Relaxed structures from a DFT study of the I2 stacking fault on (0001) in a random wurtzite Zn0.917Cd0.083O alloy

They can include metastable forms and reference structures, such as a clean host or a free molecule. Learned potentials proposed many of the starting structures, and made any amorphous part.

The alloy (Cd6O72Zn66), relaxed in r2SCAN:
144
Lattice="9.7976 -5.6567 0 0 11.3133 0 0 1.8856 15.7786" pbc="T T T"
Zn 6.554 -1.945 0.33
Cd 4.863 0.938 0.254
Zn 8.233 0.912 0.326
Zn 1.581 0.96 0.327
Zn 0.013 3.774 0.291
Zn 3.239 3.816 0.321
Zn 6.567 3.849 0.257
Zn 4.912 6.589 0.328
Zn 8.172 6.609 0.332
Zn 3.237 9.382 0.305
Zn 0.009 9.468 0.349
Zn 1.668 6.577 0.353
O 6.535 3.972 2.221
O 6.519 -1.901 2.313
O 8.32 0.844 2.3
O 1.604 0.933 2.302
O 0.053 3.74 2.27
O 3.271 3.765 2.305
O 9.795 3.799 2.326
O 1.693 6.563 2.323
O 4.903 6.629 2.309
O 8.171 6.639 2.316
O 3.233 9.404 2.295
O 4.731 0.851 2.418
Zn 8.203 -1.028 2.891
Zn 0.006 1.889 2.943
Cd 6.541 1.924 2.931
Zn 4.875 4.751 2.926
Zn 8.182 4.762 2.943
Zn 3.277 7.545 2.947
Zn 0.087 7.557 2.888
Zn 1.642 10.379 2.947
Zn 4.864 -1.014 2.967
Zn 3.186 1.901 2.985
Zn 1.637 4.701 2.956
Zn 6.532 7.532 2.962
O 8.191 -1.133 4.849
O 0.018 1.856 4.921
O 1.626 4.719 4.939
O 4.874 4.719 4.905
O 8.149 4.689 4.922
O 0.155 7.622 4.855
O 3.286 7.56 4.925
O 1.652 10.389 4.933
O 4.889 -0.951 4.951
O 3.217 1.909 4.96
O 6.531 7.499 4.958
O 6.385 1.969 5.097
Zn 6.523 -1.91 5.521
Zn 4.876 6.582 5.543
Zn 8.193 6.574 5.536
Zn 0.013 9.453 5.539
Zn 1.627 0.935 5.588
Zn 4.814 0.928 5.596
Cd 8.207 0.906 5.595
Zn 0.033 3.72 5.572
Zn 3.263 3.787 5.568
Zn 6.496 3.843 5.626
Zn 1.678 6.603 5.562
Zn 3.257 9.424 5.571
O 6.568 -1.723 7.478
O 9.792 3.735 7.519
O 3.234 3.793 7.545
O 4.752 6.516 7.507
O 8.327 6.498 7.5
O 1.597 6.609 7.547
O 1.661 0.93 7.569
O 4.854 0.959 7.586
O 0.003 3.774 7.555
O 6.51 3.796 7.607
O 3.265 9.431 7.557
O 8.156 0.972 7.77
Zn 1.605 10.352 8.142
Zn 4.903 -0.928 8.155
Zn 8.198 -0.933 8.249
Zn 0.047 1.891 8.181
Zn 3.249 1.931 8.184
Zn 6.477 1.899 8.215
Zn 1.621 4.738 8.189
Zn 4.857 4.689 8.231
Zn 8.186 4.663 8.203
Zn 3.223 7.549 8.176
Cd 6.545 7.535 8.196
Zn 0.014 7.56 8.249
O 5.045 -1.05 10.127
O 1.469 10.282 10.115
O 8.205 -0.961 10.229
O 0.001 1.914 10.161
O 6.471 1.87 10.211
O 9.786 1.883 10.232
O 3.251 2.074 10.157
O 4.907 4.733 10.216
O 8.138 4.685 10.194
O 1.626 4.771 10.178
O 3.295 7.548 10.159
O 6.574 7.507 10.376
Cd 3.258 -0.003 10.798
Zn 6.573 -0.013 10.819
Zn 8.122 2.791 10.794
Zn 1.592 2.897 10.815
Zn 3.27 5.676 10.809
Zn 9.744 5.689 10.775
Zn 1.648 8.443 10.797
Zn 8.197 -2.821 10.885
Zn 4.902 2.866 10.879
Zn 6.54 5.616 10.889
Zn 0.004 5.671 10.861
Zn 4.916 8.445 10.871
O 9.795 5.842 12.746
O 6.517 -0.035 12.807
O 8.023 2.727 12.769
O 1.611 2.864 12.798
O 0.007 5.671 12.85
O 3.292 5.659 12.792
O 1.794 8.402 12.761
O 8.172 -2.784 12.86
O 4.869 2.814 12.887
O 6.543 5.647 12.877
O 4.92 8.475 12.852
O 3.232 -0.011 12.984
Zn 3.226 3.797 13.42
Cd 0.008 9.438 13.433
Zn 6.531 -1.892 13.483
Zn 4.911 0.903 13.459
Zn 8.135 0.891 13.468
Zn 1.624 1.012 13.492
Zn 0.001 3.791 13.482
Zn 6.518 3.765 13.472
Zn 1.667 6.568 13.459
Zn 4.898 6.595 13.465
Zn 8.152 6.655 13.462
Zn 3.31 9.402 13.512
O 4.911 0.748 15.42
O 3.087 3.88 15.383
O 6.699 3.852 15.447
O 1.616 6.622 15.437
O 4.884 6.597 15.448
O 8.214 6.638 15.439
O 6.54 -1.926 15.464
O 9.769 -1.871 15.456
O 8.157 0.926 15.456
O 1.638 0.966 15.476
O 3.275 9.385 15.483
O 0.054 9.454 15.616

The alloy (Cd6O72Zn66), relaxed in r2SCAN:
144
Lattice="9.7976 -5.6567 0 0 11.3133 0 1.6329 -0.9428 15.7771" pbc="T T T"
Cd 4.87 0.943 0.249
Zn 8.174 -4.704 0.338
Zn 6.556 -1.948 0.333
Zn 9.812 -1.889 0.292
Zn 8.233 0.917 0.329
Zn 1.577 0.964 0.324
Zn 3.237 3.813 0.319
Zn 9.804 3.815 0.347
Zn 6.574 3.851 0.259
Zn 4.913 6.585 0.334
Zn 3.239 9.376 0.302
Zn 1.671 6.575 0.357
O 6.539 3.976 2.222
O 8.17 -4.675 2.32
O 6.519 -1.903 2.318
O 9.847 -1.918 2.27
O 8.322 0.842 2.302
O 1.602 0.934 2.298
O 3.271 3.765 2.303
O 9.796 3.801 2.324
O 1.692 6.561 2.327
O 4.905 6.628 2.317
O 3.233 9.402 2.294
O 4.732 0.852 2.413
Zn 9.805 -3.768 2.944
Zn 8.201 -1.029 2.898
Zn 1.643 -0.934 2.946
Cd 6.542 1.924 2.922
Zn 9.884 1.904 2.888
Zn 4.875 4.748 2.929
Zn 8.187 4.76 2.949
Zn 3.276 7.546 2.946
Zn 4.863 -1.013 2.964
Zn 3.186 1.9 2.978
Zn 1.636 4.695 2.956
Zn 6.533 7.533 2.971
O 9.819 -3.799 4.917
O 8.181 -1.135 4.859
O 1.656 -0.921 4.933
O 4.884 -0.943 4.949
O 9.949 1.975 4.854
O 1.621 4.706 4.939
O 4.872 4.714 4.911
O 8.163 4.687 4.927
O 3.279 7.562 4.925
O 3.217 1.91 4.95
O 6.532 7.502 4.972
O 6.394 1.975 5.084
Zn 6.508 -1.9 5.534
Zn 1.667 6.594 5.541
Zn 4.868 6.581 5.533
Zn 8.203 6.572 5.529
Zn 9.821 -1.941 5.582
Zn 1.63 0.938 5.588
Zn 4.819 0.943 5.585
Cd 8.209 0.909 5.595
Zn 3.259 3.779 5.577
Zn 6.505 3.844 5.622
Zn 9.825 3.8 5.562
Zn 3.258 9.427 5.575
O 6.518 -1.712 7.5
O 9.835 3.74 7.549
O 4.73 6.518 7.498
O 8.35 6.489 7.49
O 1.562 6.574 7.518
O 3.274 -1.889 7.563
O 9.769 -1.898 7.566
O 1.667 0.939 7.563
O 4.871 1.008 7.568
O 3.227 3.775 7.558
O 6.535 3.807 7.601
O 8.158 0.967 7.77
Zn 3.174 7.529 8.142
Cd 6.551 7.518 8.137
Zn 9.851 -3.777 8.206
Zn 1.642 -0.937 8.174
Zn 4.871 -0.865 8.168
Zn 8.164 -0.938 8.247
Zn 3.252 1.915 8.216
Zn 6.498 1.915 8.231
Zn 1.602 4.714 8.183
Zn 4.863 4.684 8.195
Zn 8.213 4.663 8.209
Zn 9.812 1.896 8.254
O 4.889 -0.761 10.145
O 3.091 7.455 10.116
O 9.833 -3.769 10.189
O 8.126 -0.979 10.227
O 1.633 -0.91 10.156
O 3.254 1.943 10.2
O 6.53 1.91 10.231
O 9.784 1.876 10.238
O 1.599 4.705 10.175
O 4.92 4.712 10.172
O 8.205 4.679 10.195
O 6.676 7.436 10.308
Zn 9.802 -5.645 10.819
Zn 9.766 -0.021 10.801
Zn 3.227 0.063 10.811
Zn 4.898 2.842 10.828
Zn 3.26 5.604 10.774
Zn 1.589 8.536 10.798
Cd 4.858 8.492 10.835
Zn 8.231 -2.843 10.88
Zn 6.544 0.037 10.861
Zn 1.629 2.85 10.851
Zn 8.164 2.817 10.855
Zn 6.567 5.568 10.869
O 3.424 5.569 12.743
O 9.791 -5.613 12.803
O 9.669 -0.095 12.773
O 3.243 0.033 12.795
O 1.636 2.844 12.839
O 4.922 2.825 12.808
O 8.178 2.833 12.848
O 1.639 8.679 12.764
O 8.169 -2.858 12.857
O 6.509 -0.017 12.877
O 6.566 5.619 12.853
O 4.866 8.47 13.018
Zn 4.861 0.958 13.418
Zn 9.784 3.837 13.448
Cd 1.654 6.617 13.438
Zn 6.548 -1.924 13.469
Zn 9.783 -1.923 13.488
Zn 3.262 -1.81 13.511
Zn 8.156 0.949 13.453
Zn 1.62 0.957 13.457
Zn 3.296 3.739 13.456
Zn 6.531 3.749 13.477
Zn 4.953 6.556 13.5
Zn 8.164 6.585 13.485
O 6.546 -2.078 15.431
O 1.599 0.955 15.436
O 4.721 1.048 15.381
O 8.338 1.03 15.432
O 3.247 3.792 15.435
O 9.847 3.815 15.427
O 3.272 -1.861 15.489
O 9.794 -1.899 15.471
O 6.52 3.764 15.456
O 4.911 6.548 15.477
O 8.175 6.555 15.466
O 1.69 6.627 15.62

The alloy (Cd6O72Zn66), relaxed in r2SCAN:
144
Lattice="9.7976 -5.6567 0 0 11.3133 0 -1.6329 -0.9428 15.7789" pbc="T T T"
Cd 4.867 0.949 0.249
Zn 8.168 -4.705 0.334
Zn 6.552 -1.945 0.329
Zn 8.23 0.916 0.333
Zn 1.579 0.961 0.323
Zn 0.012 3.771 0.288
Zn 3.243 3.814 0.319
Zn 6.566 3.851 0.256
Zn 4.912 6.589 0.331
Zn 3.234 9.379 0.303
Zn 1.671 6.579 0.36
Zn 0.008 9.468 0.352
O 6.537 3.975 2.219
O 8.167 -4.676 2.317
O 3.23 -1.912 2.294
O 6.515 -1.902 2.312
O 8.319 0.844 2.31
O 1.603 0.933 2.297
O 0.051 3.742 2.269
O 3.271 3.763 2.302
O 1.692 6.562 2.33
O 4.903 6.628 2.311
O -0.003 9.456 2.329
O 4.728 0.848 2.411
Zn 8.198 -1.034 2.892
Zn 1.642 -0.933 2.948
Zn 0.005 1.89 2.937
Cd 6.531 1.926 2.922
Zn 4.873 4.748 2.925
Zn 8.184 4.762 2.95
Zn 3.277 7.545 2.949
Zn 0.088 7.56 2.894
Zn 6.532 -3.778 2.964
Zn 4.861 -1.015 2.967
Zn 3.186 1.899 2.98
Zn 1.638 4.696 2.959
O 8.178 -1.149 4.852
O 1.655 -0.919 4.934
O 0.017 1.86 4.911
O 1.628 4.711 4.946
O 4.873 4.709 4.902
O 8.159 4.69 4.932
O 0.161 7.631 4.864
O 3.287 7.56 4.926
O 6.531 -3.809 4.959
O 4.883 -0.951 4.951
O 3.22 1.906 4.952
O 6.375 1.972 5.086
Zn 8.195 -4.732 5.531
Zn 6.507 -1.908 5.545
Cd 8.199 0.903 5.55
Zn 4.88 6.575 5.526
Zn 3.254 -1.89 5.577
Zn 1.625 0.944 5.581
Zn 4.811 0.927 5.602
Zn 0.027 3.718 5.576
Zn 3.267 3.773 5.579
Zn 6.5 3.841 5.621
Zn 1.68 6.598 5.557
Zn 0.026 9.461 5.56
O 8.332 -4.797 7.494
O 6.519 -1.719 7.509
O 4.764 6.489 7.482
O 1.599 6.597 7.543
O 3.251 -1.897 7.564
O 1.654 0.965 7.552
O 4.858 0.96 7.59
O -0.013 3.779 7.559
O 3.247 3.759 7.56
O 6.533 3.79 7.6
O 0.034 9.408 7.55
O 8.142 0.956 7.72
Cd 6.536 -3.789 8.192
Zn 1.636 -0.909 8.166
Zn 4.856 -0.916 8.197
Zn 8.173 -0.934 8.238
Zn 0.043 1.901 8.204
Zn 3.253 1.9 8.228
Zn 6.489 1.895 8.21
Zn 1.63 4.721 8.168
Zn 4.871 4.672 8.221
Zn 8.202 4.678 8.184
Zn -0.007 7.543 8.202
Zn 3.239 7.523 8.155
O 1.629 -0.753 10.139
O 3.418 7.455 10.124
O 4.856 -0.96 10.187
O 8.144 -0.97 10.223
O -0.001 1.939 10.189
O 3.275 1.915 10.215
O 6.491 1.871 10.212
O 1.661 4.721 10.152
O 4.932 4.69 10.203
O 8.167 4.734 10.165
O -0.14 7.465 10.172
O 6.571 -3.777 10.37
Zn 6.5 -0.023 10.787
Zn -0.037 0.058 10.809
Zn 1.641 2.853 10.813
Zn 8.108 2.852 10.789
Zn 0.009 5.604 10.791
Zn 3.298 5.618 10.824
Cd 1.644 8.501 10.829
Zn 4.926 -2.824 10.861
Zn 8.192 -2.816 10.908
Zn 3.281 0.045 10.858
Zn 4.9 2.829 10.86
Zn 6.541 5.633 10.867
O 4.875 -2.851 12.841
O 6.393 -0.1 12.763
O -0.024 0.03 12.794
O 1.661 2.831 12.794
O 4.906 2.836 12.849
O 8.162 3.006 12.76
O 0.165 5.565 12.759
O 3.298 5.646 12.812
O 6.525 5.681 12.846
O 8.178 -2.814 12.89
O 3.239 -0.008 12.87
O 1.603 8.475 13.008
Cd 8.18 0.944 13.439
Zn 1.591 0.966 13.412
Zn 8.153 -4.709 13.475
Zn 3.272 -1.908 13.478
Zn 6.504 -1.93 13.479
Zn 4.889 0.951 13.451
Zn 0.044 3.739 13.476
Zn 3.264 3.774 13.457
Zn 6.519 3.816 13.468
Zn 1.687 6.564 13.5
Zn 4.898 6.593 13.478
Zn -0.013 9.495 13.499
O 3.275 -2.073 15.435
O 5.07 1.03 15.431
O 1.453 1.052 15.375
O 3.252 3.771 15.44
O 6.58 3.809 15.442
O 8.131 -4.703 15.452
O 6.522 -1.898 15.467
O -0.015 3.795 15.451
O 1.644 6.553 15.475
O 4.905 6.558 15.46
O 0.003 9.451 15.481
O -1.578 6.624 15.623

The alloy (Cd6O72Zn66), relaxed in r2SCAN:
144
Lattice="9.7976 -5.6567 0 0 11.3133 0 1.6329 0.9428 15.7783" pbc="T T T"
Cd 4.871 0.935 0.236
Zn 6.536 -1.938 0.317
Zn 9.797 -1.882 0.289
Zn 8.222 0.914 0.33
Zn 1.584 0.97 0.324
Zn 3.24 3.82 0.315
Zn 6.578 3.851 0.251
Zn 4.919 6.586 0.344
Zn 8.178 6.609 0.331
Zn 3.241 9.378 0.321
Zn 9.824 3.819 0.353
Zn 1.68 6.578 0.358
O 6.541 3.976 2.215
O 6.511 -1.896 2.303
O 9.846 -1.915 2.267
O 8.317 0.844 2.302
O 1.605 0.932 2.299
O 3.27 3.765 2.298
O 9.803 3.805 2.332
O 1.698 6.562 2.331
O 4.902 6.63 2.322
O 8.171 6.639 2.312
O 3.236 9.403 2.305
O 4.733 0.848 2.402
Zn 9.805 -3.767 2.936
Zn 8.197 -1.029 2.887
Cd 6.537 1.927 2.921
Zn 9.884 1.901 2.883
Zn 4.875 4.746 2.922
Zn 8.187 4.763 2.944
Zn 4.863 -1.01 2.978
Zn 3.191 1.9 2.971
Zn 1.637 4.695 2.955
Zn 3.276 7.547 2.961
Zn 6.535 7.539 2.955
Zn 1.648 10.381 2.96
O 8.186 -1.134 4.846
O 9.815 -3.802 4.909
O 3.22 1.906 4.945
O 9.952 1.969 4.853
O 1.625 4.706 4.94
O 4.869 4.71 4.9
O 8.157 4.692 4.924
O 3.283 7.566 4.941
O 1.663 10.387 4.949
O 4.883 -0.95 4.963
O 6.53 7.503 4.951
O 6.395 1.971 5.083
Zn 6.521 -1.909 5.524
Zn 9.816 3.797 5.547
Zn 1.671 6.593 5.549
Zn 4.878 6.576 5.525
Zn 8.193 6.58 5.528
Zn 9.822 -1.944 5.572
Zn 1.627 0.943 5.579
Zn 4.82 0.94 5.586
Cd 8.21 0.905 5.595
Zn 3.263 3.773 5.576
Zn 6.499 3.843 5.616
Zn 3.261 9.423 5.61
O 6.561 -1.72 7.481
O 9.807 3.746 7.533
O 4.751 6.498 7.484
O 8.319 6.515 7.49
O 1.58 6.576 7.533
O 9.776 -1.903 7.553
O 1.652 0.949 7.554
O 4.877 0.992 7.569
O 3.234 3.753 7.557
O 6.516 3.804 7.593
O 3.275 9.42 7.615
O 8.169 0.974 7.772
Zn 9.834 -3.777 8.209
Zn 4.921 -0.882 8.153
Zn 3.252 1.891 8.213
Zn 6.502 1.918 8.22
Zn 9.824 1.906 8.246
Zn 1.609 4.7 8.166
Zn 4.852 4.677 8.215
Zn 8.185 4.682 8.183
Zn 3.21 7.498 8.159
Cd 6.527 7.532 8.181
Zn 1.608 10.387 8.15
Zn 8.191 -0.93 8.251
O 5.086 -0.836 10.117
O 1.606 4.65 10.142
O 3.248 7.352 10.129
O 1.482 10.461 10.117
O 9.766 -3.768 10.191
O 8.203 -0.934 10.227
O 3.262 1.867 10.195
O 6.551 1.93 10.211
O 9.819 1.905 10.229
O 4.879 4.684 10.194
O 8.109 4.748 10.158
O 6.505 7.54 10.359
Zn 9.797 -1.906 10.849
Zn 1.61 0.976 10.828
Zn 4.929 0.993 10.826
Zn 8.166 0.962 10.811
Zn 3.239 3.757 10.798
Zn 6.521 3.794 10.834
Zn 9.726 3.804 10.781
Zn 1.599 6.509 10.8
Cd 3.291 9.436 10.757
Zn 6.584 -1.868 10.861
Zn 4.883 6.542 10.873
Zn 8.165 6.593 10.867
O 9.669 3.879 12.745
O 6.57 -1.9 12.832
O 9.783 -1.922 12.831
O 1.658 0.948 12.816
O 4.932 0.981 12.818
O 8.159 0.958 12.823
O 3.232 3.759 12.776
O 6.508 3.791 12.828
O 1.607 6.42 12.771
O 8.154 6.6 12.85
O 4.876 6.587 12.857
O 3.44 9.524 12.931
Zn 6.532 -0.023 13.414
Zn 8.143 2.848 13.427
Zn 4.864 2.866 13.408
Zn 8.168 -2.846 13.488
Zn 9.746 -0.048 13.46
Zn 3.309 0.077 13.501
Zn 1.628 2.83 13.457
Zn 3.264 5.61 13.462
Zn 6.525 5.664 13.468
Zn 9.808 5.708 13.453
Cd 1.621 8.476 13.473
Zn 4.978 8.461 13.508
O 6.526 -0.192 15.384
O 1.605 2.845 15.439
O 4.728 2.941 15.377
O 8.332 2.916 15.416
O 3.24 5.678 15.443
O 9.861 5.696 15.434
O 8.177 -2.869 15.471
O 3.289 0.032 15.487
O 9.778 -0.012 15.455
O 6.525 5.658 15.454
O 4.923 8.442 15.488
O 1.686 8.509 15.656

The alloy (Cd6O72Zn66), relaxed in r2SCAN:
144
Lattice="9.7976 -5.6567 0 0 11.3133 0 -1.6329 0.9428 15.7803" pbc="T T T"
Zn 8.184 -4.708 0.346
Zn 6.543 -1.936 0.325
Zn 1.588 0.949 0.314
Zn 8.226 0.925 0.321
Cd 4.882 0.952 0.25
Zn 0.001 3.771 0.289
Zn 3.23 3.815 0.311
Zn 6.572 3.86 0.253
Zn 4.903 6.591 0.334
Zn 3.248 9.373 0.322
Zn 0.023 9.473 0.342
Zn 1.667 6.572 0.351
O 6.538 3.975 2.217
O 8.174 -4.678 2.324
O 6.514 -1.895 2.312
O 8.317 0.848 2.296
O 1.606 0.927 2.292
O 0.047 3.741 2.267
O 3.267 3.765 2.295
O 1.692 6.562 2.322
O 4.895 6.629 2.316
O 3.235 9.402 2.304
O 0.004 9.459 2.322
O 4.737 0.852 2.413
Zn 8.199 -1.024 2.89
Zn 0.011 1.889 2.936
Cd 6.542 1.929 2.934
Zn 4.871 4.746 2.922
Zn 8.187 4.759 2.946
Zn 6.532 7.535 2.949
Zn 0.085 7.559 2.883
Zn 4.862 -1.01 2.975
Zn 1.646 -0.935 2.959
Zn 3.188 1.9 2.969
Zn 1.635 4.697 2.953
Zn 3.271 7.544 2.958
O 8.187 -1.131 4.85
O 1.662 -0.927 4.946
O 0.017 1.855 4.91
O 3.221 1.908 4.942
O 1.626 4.709 4.935
O 4.87 4.709 4.902
O 8.157 4.69 4.926
O 6.532 7.502 4.946
O 0.155 7.626 4.851
O 3.28 7.564 4.936
O 4.881 -0.948 4.959
O 6.394 1.973 5.097
Zn 6.516 -1.911 5.518
Zn 4.88 6.58 5.519
Zn 8.191 6.58 5.53
Zn 0.019 9.454 5.547
Zn 1.629 0.944 5.574
Zn 4.817 0.938 5.59
Cd 8.213 0.907 5.599
Zn 0.029 3.714 5.571
Zn 3.259 3.775 5.575
Zn 6.5 3.848 5.625
Zn 1.671 6.593 5.552
Zn 3.263 9.422 5.606
O 8.316 -4.801 7.495
O 6.545 -1.727 7.475
O 1.659 0.955 7.546
O 4.755 6.508 7.477
O 1.578 6.577 7.534
O 0.014 9.4 7.532
O 4.871 0.988 7.575
O -0.011 3.757 7.553
O 3.224 3.758 7.555
O 6.523 3.81 7.605
O 3.278 9.418 7.608
O 8.168 0.973 7.777
Zn 1.616 -0.922 8.134
Zn 4.916 -0.885 8.171
Zn 8.182 -0.943 8.222
Zn 0.04 1.878 8.198
Zn 3.252 1.898 8.22
Zn 6.497 1.916 8.213
Zn 1.611 4.71 8.191
Zn 4.844 4.686 8.196
Zn 8.201 4.68 8.198
Zn 3.21 7.498 8.156
Cd 6.528 7.533 8.199
Zn 0.027 7.563 8.253
O 1.503 -0.833 10.093
O 5.068 -0.843 10.14
O 3.248 7.345 10.122
O 8.176 -0.972 10.189
O -0.022 1.889 10.178
O 3.268 1.89 10.204
O 6.541 1.926 10.206
O 1.609 4.68 10.176
O 4.862 4.699 10.167
O 8.152 4.729 10.182
O 0.01 7.559 10.235
O 6.517 7.529 10.38
Zn 8.152 0.922 10.764
Zn 1.618 0.984 10.823
Zn 4.923 0.995 10.84
Zn -0.013 3.756 10.816
Zn 3.246 3.774 10.826
Zn 6.509 3.809 10.773
Zn 1.599 6.544 10.841
Cd 3.271 9.417 10.77
Zn -0.01 9.456 10.805
Zn 8.187 -4.726 10.867
Zn 6.57 -1.874 10.89
Zn 4.88 6.542 10.877
O 8.139 0.778 12.75
O 6.405 3.89 12.741
O 1.676 0.969 12.813
O 4.894 0.964 12.838
O -0.029 3.751 12.791
O 3.237 3.782 12.819
O 1.611 6.584 12.828
O 0.177 9.521 12.77
O 8.204 -4.719 12.852
O 6.518 -1.909 12.869
O 4.863 6.598 12.858
O 3.304 9.399 12.947
Zn 3.275 -0.018 13.447
Cd 8.173 2.838 13.436
Zn 1.6 2.851 13.415
Zn 4.882 2.863 13.427
Zn -0.01 5.615 13.444
Zn 8.162 -2.834 13.47
Zn 0.058 0.041 13.478
Zn 6.495 -0.029 13.471
Zn 3.239 5.653 13.47
Zn 6.533 5.717 13.454
Zn 1.671 8.456 13.491
Zn 4.919 8.455 13.524
O 3.265 -0.178 15.415
O 1.463 2.932 15.381
O 5.069 2.928 15.414
O -0.029 5.676 15.43
O 6.59 5.698 15.437
O 8.141 -2.818 15.452
O 0.028 0.011 15.465
O 6.516 -0.006 15.464
O 3.248 5.657 15.456
O 1.635 8.442 15.472
O 4.914 8.44 15.506
O -1.578 8.513 15.622

The alloy (Cd6O72Zn66), relaxed in r2SCAN:
144
Lattice="9.7976 -5.6567 0 0 11.3133 0 0 -1.8856 15.778" pbc="T T T"
Cd 4.872 0.924 0.233
Zn 6.565 3.859 0.25
Zn 8.179 -4.708 0.327
Zn 6.56 -1.95 0.338
Zn 1.588 0.949 0.325
Zn 8.222 0.917 0.324
Zn 0.015 3.768 0.295
Zn 3.242 3.832 0.326
Zn 1.668 6.581 0.346
Zn 4.904 6.599 0.323
Zn 3.238 9.371 0.326
Zn 0.003 9.467 0.35
O 6.536 3.977 2.214
O 8.171 -4.676 2.309
O 3.234 -1.914 2.307
O 6.519 -1.899 2.319
O 8.317 0.846 2.298
O 1.603 0.926 2.302
O 0.052 3.74 2.273
O 3.27 3.77 2.306
O 9.795 3.798 2.328
O 1.694 6.564 2.319
O 4.897 6.633 2.306
O 4.734 0.847 2.403
Zn 8.203 -1.025 2.895
Zn 0.007 1.887 2.94
Cd 6.537 1.927 2.923
Zn 4.875 4.753 2.922
Zn 8.184 4.762 2.941
Zn 0.085 7.556 2.887
Zn 6.533 -3.781 2.953
Zn 4.864 -1.012 2.972
Zn 1.642 -0.938 2.956
Zn 3.19 1.9 2.966
Zn 1.637 4.7 2.957
Zn 3.273 7.543 2.961
O 6.532 -3.81 4.948
O 8.188 -1.13 4.854
O 1.66 -0.928 4.943
O 0.015 1.855 4.915
O 3.218 1.908 4.942
O 1.626 4.708 4.94
O 4.869 4.711 4.9
O 8.157 4.69 4.918
O 0.156 7.625 4.856
O 3.283 7.563 4.939
O 4.884 -0.951 4.957
O 6.393 1.972 5.089
Zn 8.189 -4.738 5.53
Zn 6.519 -1.908 5.524
Zn 4.883 6.577 5.523
Zn 0.017 9.456 5.548
Zn 3.261 -1.887 5.6
Zn 1.629 0.939 5.574
Zn 4.815 0.936 5.582
Cd 8.21 0.908 5.6
Zn 0.029 3.716 5.576
Zn 3.262 3.774 5.577
Zn 6.501 3.848 5.616
Zn 1.673 6.593 5.553
O 8.309 -4.812 7.491
O 6.552 -1.716 7.484
O 1.655 0.942 7.549
O 4.765 6.498 7.48
O 1.586 6.578 7.535
O 0.009 9.403 7.532
O 3.275 -1.886 7.601
O 9.784 -1.895 7.56
O 4.864 0.984 7.566
O 3.229 3.758 7.561
O 6.523 3.814 7.592
O 8.167 0.977 7.781
Zn 3.223 7.509 8.135
Cd 6.532 -3.774 8.194
Zn 1.61 -0.933 8.155
Zn 4.913 -0.884 8.173
Zn 8.186 -0.933 8.245
Zn 0.033 1.873 8.178
Zn 3.247 1.895 8.214
Zn 6.486 1.922 8.192
Zn 1.615 4.71 8.192
Zn 4.853 4.678 8.212
Zn 8.194 4.674 8.212
Zn 0.032 7.566 8.244
O 1.484 -0.868 10.12
O 5.064 -0.846 10.143
O 3.293 7.37 10.094
O 9.756 -3.78 10.15
O 8.194 -0.936 10.224
O 3.245 1.882 10.198
O 6.507 1.937 10.174
O 1.613 4.684 10.181
O 4.88 4.68 10.188
O 8.139 4.718 10.196
O 0.03 7.555 10.224
O 6.532 -3.758 10.373
Zn 8.137 0.981 10.738
Cd 3.275 -1.893 10.808
Zn 9.795 -1.924 10.806
Zn 1.591 0.973 10.799
Zn 4.908 0.997 10.828
Zn 3.245 3.765 10.827
Zn 6.517 3.785 10.835
Zn 9.76 3.776 10.844
Zn 4.906 6.539 10.85
Zn 1.645 6.565 10.799
Zn 8.178 -4.732 10.87
Zn 6.58 -1.854 10.893
O 8.027 1.057 12.719
O 9.781 -2.056 12.776
O 1.608 0.93 12.778
O 4.869 0.964 12.823
O 3.246 3.769 12.816
O 6.505 3.788 12.822
O 4.924 6.567 12.823
O 1.798 6.697 12.766
O 0.024 9.428 12.829
O 8.165 -4.753 12.852
O 6.536 -1.865 12.883
O 3.313 -1.858 12.998
Zn 6.511 0.04 13.437
Cd 9.79 0.018 13.433
Zn 3.234 0.053 13.45
Zn 8.153 2.883 13.435
Zn 4.93 -2.885 13.462
Zn 8.137 -2.879 13.479
Zn 0.009 -0.006 13.467
Zn 1.643 2.79 13.452
Zn 4.884 2.845 13.45
Zn 3.307 5.643 13.468
Zn 6.537 5.645 13.485
Zn 1.656 8.519 13.505
O 9.778 -5.648 15.448
O 4.909 -3.044 15.427
O 3.094 0.12 15.415
O 6.695 0.094 15.425
O 4.885 2.839 15.439
O 1.613 2.851 15.434
O 8.214 2.867 15.42
O 3.27 5.619 15.449
O 8.159 -2.845 15.471
O 6.544 5.613 15.468
O 1.642 8.49 15.49
O 0.048 5.682 15.619
